Relaxed surfaces of CdIn4As4Se (R3m)

Miller indices refer to the conventional cell with roughly a = 4.4 Å, c = 53.6 Å. A slab's termination, or an adsorbate's site, needn't be the most stable one. Unless it was free, the lattice is the bulk crystal's, which may come from another functional.

A (11-20) slab (20 As, 5 Cd, 20 In and 5 Se atoms), relaxed in r2SCAN+rVV10:
50
Lattice="7.4467 0 0 2.4822 17.6174 0 0 0 22.9787" pbc="T T F"
As 7.526 2.709 6.909
As 5.04 6.171 6.933
As 2.57 9.677 6.926
As 7.554 13.184 6.914
Se 4.914 16.556 7.044
Cd 0.192 0.257 7.652
In 5.232 3.656 7.668
In 2.753 7.164 7.662
In 7.728 10.665 7.658
In 5.262 14.099 7.676
In 1.11 3.385 9.246
Cd 6.083 17.52 9.244
As 3.6 2.504 9.336
In 6.082 6.888 9.261
As 6.097 9.548 9.347
In 3.602 10.398 9.258
In 8.56 13.922 9.251
As 1.131 6.042 9.35
As 3.601 13.053 9.358
Se 8.58 16.546 9.351
As 7.38 2.57 11.489
In 4.86 3.376 11.489
As 4.893 6.052 11.489
In 2.393 6.912 11.489
As 2.418 9.578 11.489
In 7.36 10.428 11.489
As 7.387 13.098 11.489
In 4.877 13.914 11.489
Se 4.882 16.547 11.489
Cd 9.831 17.583 11.489
As 3.6 2.504 13.643
As 1.131 6.042 13.628
As 6.097 9.548 13.631
As 3.601 13.053 13.621
Se 8.58 16.546 13.628
In 1.11 3.385 13.733
In 6.082 6.888 13.717
In 3.602 10.398 13.721
In 8.56 13.922 13.728
Cd 6.083 17.52 13.734
Cd 0.192 0.257 15.327
In 5.232 3.656 15.311
In 2.753 7.164 15.316
In 7.728 10.665 15.32
In 5.262 14.099 15.303
Se 4.914 16.556 15.934
As 5.04 6.171 16.045
As 7.526 2.709 16.069
As 2.57 9.677 16.053
As 7.554 13.184 16.064

A (0 1 -1 20) slab (20 As, 5 Cd, 20 In and 5 Se atoms), relaxed in r2SCAN+rVV10 with the first 10 atoms held:
50
Lattice="4.2993 0 0 0 30.4387 0 0 0 23.1135" pbc="T T F"
In 2.15 3.111 11.539
As 0 7.682 11.546
In 2.15 9.184 11.519
Se 0 13.737 11.5
In 2.15 27.467 11.546
As 0 1.599 11.553
Cd 2.15 15.339 11.613
As 0 19.874 11.57
In 2.15 21.385 11.555
As 0 25.956 11.561
As 0 1.432 7
As 0 7.507 6.977
As 0 13.63 7.016
Se 0 19.655 6.961
As 0 25.745 7.03
In 2.15 2.702 7.711
In 2.15 8.788 7.698
Cd 2.15 20.963 7.671
In 2.15 27.013 7.729
In 2.15 14.9 7.773
In 0 0.106 9.317
In 0 6.204 9.293
In 0 12.284 9.286
Cd 0 18.546 9.323
As 2.15 4.691 9.415
As 2.15 10.758 9.411
Se 2.15 16.859 9.408
As 2.15 22.896 9.397
In 0 24.409 9.352
As 2.15 29.031 9.405
Se 2.15 10.788 13.608
As 2.15 4.642 13.716
In 0 6.129 13.694
As 2.15 16.871 13.706
As 2.15 22.963 13.701
As 2.15 29.037 13.689
In 0 0.108 13.781
In 0 18.406 13.786
In 0 24.483 13.797
Cd 0 12.468 13.895
Cd 2.15 8.823 15.272
In 2.15 2.661 15.43
In 2.15 14.927 15.426
In 2.15 20.981 15.395
In 2.15 27.061 15.406
Se 0 7.529 15.941
As 0 1.393 16.128
As 0 19.696 16.115
As 0 25.793 16.125
As 0 13.652 16.198

A (11-23) slab (20 As, 5 Cd, 20 In and 5 Se atoms), relaxed in r2SCAN+rVV10 with the first 20 atoms held:
50
Lattice="7.4467 0 0 -1.2411 17.7481 0 0 0 24.9465" pbc="T T F"
As 1.241 5.287 10.504
In 6.206 6.143 10.608
As 6.206 8.774 10.929
In 3.723 9.632 11.034
As 3.723 12.263 11.355
In 1.241 13.105 11.458
Se 1.241 15.705 11.775
Cd 6.206 16.718 11.899
As 0 1.54 12.212
In 4.964 2.396 12.317
As 4.964 5.027 12.638
In 2.482 5.882 12.742
As 2.482 8.513 13.063
In 0 9.371 13.168
As 0 12.003 13.489
In 4.964 12.844 13.592
Se 4.964 15.445 13.909
Cd 2.482 16.457 14.032
As 3.723 1.28 14.346
In 1.241 2.135 14.45
Se 1.418 16.198 7.392
As 0.215 2.255 7.689
In 2.154 13.797 8.055
Cd -0.814 17.48 8.121
As 5.204 5.695 8.176
In 5.364 3.101 8.563
As 2.777 9.176 8.559
In 2.907 6.577 8.985
As -0.002 12.52 9.085
In 4.862 13.37 9.239
In 0.453 9.918 9.35
Se 5.031 15.975 9.625
Cd 2.526 16.975 9.693
As 3.707 1.786 10.08
In 1.205 2.648 10.11
As 1.215 4.784 14.755
In 6.158 5.582 14.941
As 6.053 8.196 15.059
In 3.67 9.325 15.331
Cd -1.006 16.69 15.758
As 4.149 11.864 15.935
In 0.456 12.946 15.894
In 5.287 2.325 16.159
Se 1.261 15.336 16.182
In 2.748 5.901 16.552
As 0.158 1.304 16.731
In 0.113 9.359 16.815
As 5.021 4.735 17.175
As 6.184 11.635 17.399
As 2.438 8.345 17.507

A (11-26) slab (20 As, 5 Cd, 20 In and 5 Se atoms), relaxed in r2SCAN+rVV10 with the first 19 atoms held:
50
Lattice="7.4467 0 0 2.4822 18.1344 0 0 0 24.621" pbc="T T F"
As 2.482 7.313 10.332
In 7.447 8.152 10.537
As 6.206 18.113 10.755
In 1.241 0.816 10.96
As 7.447 10.728 11.166
In 4.964 11.551 11.367
As 1.241 3.391 11.588
In 6.206 4.228 11.792
Se 4.964 14.096 11.988
Cd 2.482 15.087 12.23
As 6.206 6.803 12.421
In 3.723 7.643 12.626
As 2.482 17.603 12.844
In 4.964 0.306 13.048
As 3.723 10.218 13.254
In 8.688 11.042 13.455
As 4.964 2.881 13.676
In 2.482 3.719 13.881
Se 8.688 13.587 14.076
As 1.305 4.161 7.261
Se 5.166 15.098 7.714
As 6.493 8.006 8.042
In 5.882 12.613 8.037
In 6.717 5.376 8.111
As 0.333 0.753 8.442
Cd 2.948 16.303 8.582
In 4.174 8.647 8.917
As 3.725 11.26 8.96
In 8.579 12.065 9.143
In 5.447 1.381 9.337
As 4.929 3.959 9.479
In 2.362 4.688 9.544
Se 8.779 14.624 9.897
Cd 6.29 15.607 10.06
Cd 6.135 14.406 14.333
As 2.339 6.277 14.386
In 7.389 7.347 14.755
As 5.901 17.058 14.765
In 1.001 0.219 15.197
In 6.499 3.84 15.593
As 7.862 9.795 15.668
In 4.267 10.766 15.751
Cd 2.848 14.535 15.983
As 1.354 2.665 16.064
In 3.821 7.216 16.273
In 7.835 16.989 16.34
Se 5.033 13.146 16.408
As 6.16 6.144 16.824
As 2.447 9.413 17.118
As 2.658 16.785 17.296
